Relaxed structures: KNa2Ag3P2

One point defect at a time was put into KNa2Ag3P2: Na vacancy; Na interstitial. The perfect cell has 32 atoms. Its lattice was held, and the atoms relaxed.

KNa2Ag3P2 (R-3m), relaxed in r2SCAN+D3(BJ)+SOC (our DFT code):
{"group": "R-3m", "cell": {"a": 5.609, "c": 19.726}, "sites": [["Ag", "9d", 0, 0.5, 0.5], ["K", "3a", 0, 0, 0], ["Na", "6c", 0, 0, 0.4064], ["P", "6c", 0, 0, 0.2599]]}

KNa2Ag3P2 (R-3m), relaxed in LDA (SIESTA):
{"group": "R-3m", "cell": {"a": 5.559, "c": 19.344}, "sites": [["Ag", "9d", 0, 0.5, 0.5], ["K", "3a", 0, 0, 0], ["Na", "6c", 0, 0, 0.4097], ["P", "6c", 0, 0, 0.2617]]}

A neutral Na vacancy in KNa2Ag3P2 (R-3m), 32-atom cell, relaxed in r2SCAN (our DFT code):
{"group": "R3m", "cell": {"a": 11.345, "c": 19.927}, "sites": [["Ag", "9b", 0.0822, 0.1644, 0.6678], ["Ag", "9b", 0.167, 0.0835, 0.3317], ["Ag", "18c", 0.0831, 0.4148, 0.666], ["K", "3a", 0, 0, 0.5004], ["K", "9b", 0.0314, 0.5157, 0.5059], ["Na", "3a", 0, 0, 0.0932], ["Na", "9b", 0.0007, 0.5004, 0.9034], ["Na", "9b", 0.0032, 0.5016, 0.0932], ["P", "3a", 0, 0, 0.2402], ["P", "3a", 0, 0, 0.7605], ["P", "9b", 0.0095, 0.5048, 0.2416], ["P", "9b", 0.1667, 0.3333, 0.0902]]}

A neutral Na vacancy in KNa2Ag3P2 (R-3m), 32-atom cell, relaxed in PBEsol (our DFT code):
{"group": "R3m", "cell": {"a": 11.291, "c": 19.631}, "sites": [["Ag", "9b", 0.0823, 0.1646, 0.6676], ["Ag", "9b", 0.167, 0.0835, 0.3316], ["Ag", "18c", 0.0831, 0.4149, 0.6664], ["K", "3a", 0, 0, 0.5006], ["K", "9b", 0.031, 0.5155, 0.5056], ["Na", "3a", 0, 0, 0.0906], ["Na", "9b", 0.0008, 0.5004, 0.9054], ["Na", "9b", 0.0031, 0.5016, 0.0916], ["P", "3a", 0, 0, 0.2398], ["P", "3a", 0, 0, 0.7607], ["P", "9b", 0.0076, 0.5038, 0.2416], ["P", "9b", 0.167, 0.3339, 0.0907]]}

A neutral Na vacancy in KNa2Ag3P2 (R-3m), 32-atom cell, relaxed in r2SCAN+D3(BJ)+SOC (our DFT code):
{"group": "R3m", "cell": {"a": 11.218, "c": 19.726}, "sites": [["Ag", "9b", 0.0823, 0.1646, 0.1684], ["Ag", "9b", 0.1671, 0.0835, 0.8318], ["Ag", "18c", 0.0834, 0.4153, 0.1658], ["K", "3a", 0, 0, 0], ["K", "9b", 0.0265, 0.5132, 0.0051], ["Na", "3a", 0, 0, 0.5919], ["Na", "9b", 0.0022, 0.5011, 0.593], ["Na", "9b", 0.1668, 0.3335, 0.7377], ["P", "3a", 0, 0, 0.2625], ["P", "3a", 0, 0, 0.7389], ["P", "9b", 0.0005, 0.5002, 0.2583], ["P", "9b", 0.0098, 0.5049, 0.7404]]}

A neutral Na vacancy in KNa2Ag3P2 (R-3m), 32-atom cell, relaxed in LDA (SIESTA):
{"group": "R3m", "cell": {"a": 11.118, "c": 19.344}, "sites": [["Ag", "9b", 0.0824, 0.1648, 0.1683], ["Ag", "9b", 0.1669, 0.0835, 0.8316], ["Ag", "18c", 0.0828, 0.4148, 0.1663], ["K", "3a", 0, 0, 0.0003], ["K", "9b", 0.0257, 0.5128, 0.0052], ["Na", "3a", 0, 0, 0.587], ["Na", "9b", 0.0023, 0.5012, 0.5897], ["Na", "9b", 0.167, 0.334, 0.7414], ["P", "3a", 0, 0, 0.2644], ["P", "3a", 0, 0, 0.7368], ["P", "9b", 0.0085, 0.5042, 0.7389], ["P", "9b", 0.1669, 0.3338, 0.5936]]}

A neutral Na interstitial in KNa2Ag3P2 (R-3m), 32-atom cell, relaxed in r2SCAN (our DFT code):
33
Lattice="-5.6723 -3.2749 6.6423 5.6723 -3.2749 6.6423 0 6.5498 6.6423" pbc="T T T"
Ag 0.203 -1.585 3.272
Ag -1.418 0.732 3.328
Na 2.836 -1.991 5.04
P 0.007 -0.021 5.167
Na -0.087 3.276 5.199
Na -2.835 -1.473 5.286
K 2.84 0.805 6.481
K 0.088 -3.219 6.623
K 5.588 -3.221 6.626
P 2.838 -1.832 8.11
Na -0.105 0.087 8.149
P 0.018 3.291 8.118
Na -2.825 -3.963 8.218
P -2.834 -1.214 8.334
Ag -0.202 -4.858 9.918
Ag 2.836 -0.099 9.875
Ag 1.408 2.359 9.919
Ag 4.258 2.363 9.918
Ag 1.422 -2.544 9.97
Ag -1.411 2.638 10.022
Ag -4.282 -2.221 10.08
Ag -1.385 -2.217 10.083
Ag -2.837 0.216 10.332
P 2.835 1.517 11.744
P -0.002 -3.294 11.811
Na 0.083 0.004 11.843
P -2.839 2.045 11.941
K 2.834 -1.555 13.315
Na -2.845 0.136 13.983
Na 2.836 1.633 14.746
Na 0.107 -3.191 14.794
P -0.027 0.021 14.76
Ag 1.404 -0.638 16.663

A neutral Na interstitial in KNa2Ag3P2 (R-3m), 32-atom cell, relaxed in PBEsol (our DFT code):
33
Lattice="-5.6453 -3.2593 6.5438 5.6453 -3.2593 6.5438 0 6.5186 6.5438" pbc="T T T"
Ag 0.173 -1.574 3.234
Ag -1.408 0.747 3.293
Na 2.822 -1.974 4.933
P 0.012 -0.016 5.103
Na -0.083 3.276 5.091
Na -2.821 -1.475 5.171
K 2.829 0.767 6.382
K 0.085 -3.197 6.53
K 5.567 -3.2 6.533
P 2.826 -1.814 7.996
P 0.011 3.292 7.993
Na -2.807 -3.99 8.122
Na -0.096 0.082 8.065
P -2.82 -1.235 8.198
Ag 2.823 -0.084 9.736
Ag -0.171 -4.831 9.782
Ag 1.415 -2.513 9.835
Ag 1.401 2.364 9.767
Ag 4.235 2.369 9.767
Ag -4.258 -2.222 9.929
Ag -1.378 -2.215 9.931
Ag -1.403 2.613 9.866
Ag -2.825 0.206 10.16
P -0.004 -3.271 11.649
Na 0.076 0.021 11.637
P 2.819 1.527 11.575
P -2.827 2.026 11.753
K 2.82 -1.549 13.122
Na -2.838 0.101 13.741
P -0.024 0.038 14.537
Na 0.098 -3.181 14.612
Na 2.823 1.635 14.564
Ag 1.394 -0.648 16.407

A neutral Na interstitial in KNa2Ag3P2 (R-3m), 32-atom cell, relaxed in r2SCAN+D3(BJ)+SOC (our DFT code):
33
Lattice="-5.6088 -3.2382 6.5754 5.6088 -3.2382 6.5754 0 6.4765 6.5754" pbc="T T T"
Ag 0.209 -1.567 3.235
Ag -1.403 0.721 3.297
Na 2.804 -1.945 5
P 0.006 -0.027 5.139
Na -0.082 3.248 5.132
Na -2.803 -1.455 5.232
K 2.808 0.822 6.423
K 0.081 -3.184 6.561
K 5.531 -3.185 6.563
P 2.807 -1.809 8.008
P 0.017 3.254 8.008
Na -2.794 -3.943 8.142
Na -0.092 0.078 8.074
P -2.803 -1.204 8.223
Ag -0.208 -4.804 9.815
Ag 2.804 -0.095 9.781
Ag 1.391 2.335 9.821
Ag 4.212 2.338 9.823
Ag 1.407 -2.518 9.871
Ag -1.395 2.609 9.915
Ag -4.234 -2.199 9.978
Ag -1.369 -2.194 9.98
Ag -2.806 0.208 10.229
P -0.001 -3.262 11.716
Na 0.078 0.012 11.709
P 2.801 1.506 11.653
P -2.807 2.025 11.835
K 2.802 -1.539 13.177
Na -2.813 0.127 13.841
P -0.026 0.019 14.585
Na 2.805 1.609 14.603
Na 0.092 -3.161 14.652
Ag 1.391 -0.631 16.488

A neutral Na interstitial in KNa2Ag3P2 (R-3m), 32-atom cell, relaxed in LDA (SIESTA):
33
Lattice="-5.5592 -3.2096 6.448 5.5592 -3.2096 6.448 0 6.4192 6.448" pbc="T T T"
Ag 0.178 -1.549 3.181
Ag -1.388 0.735 3.246
Na 2.779 -1.92 4.845
Na -0.084 3.231 4.971
Na -2.778 -1.45 5.065
P 0.002 -0.027 5.082
K 2.784 0.793 6.294
K 0.076 -3.158 6.436
K 5.486 -3.159 6.438
P 2.782 -1.795 7.828
P 0.005 3.244 7.817
Na -2.769 -3.955 8.042
P -2.777 -1.215 8.032
Na -0.084 0.073 7.985
Ag -0.177 -4.757 9.634
Ag 2.78 -0.079 9.588
Ag 1.379 2.33 9.619
Ag 4.173 2.334 9.619
Ag 1.393 -2.475 9.693
Ag -1.381 2.571 9.713
Ag -4.197 -2.189 9.791
Ag -1.356 -2.184 9.793
Ag -2.781 0.194 10.03
Na 0.08 0.024 11.42
P 0.004 -3.233 11.532
P 2.778 1.511 11.454
P -2.783 2.012 11.624
K 2.778 -1.524 12.927
Na -2.789 0.094 13.548
P -0.014 0.04 14.266
Na 0.085 -3.138 14.435
Na 2.779 1.606 14.386
Ag 1.375 -0.64 16.159
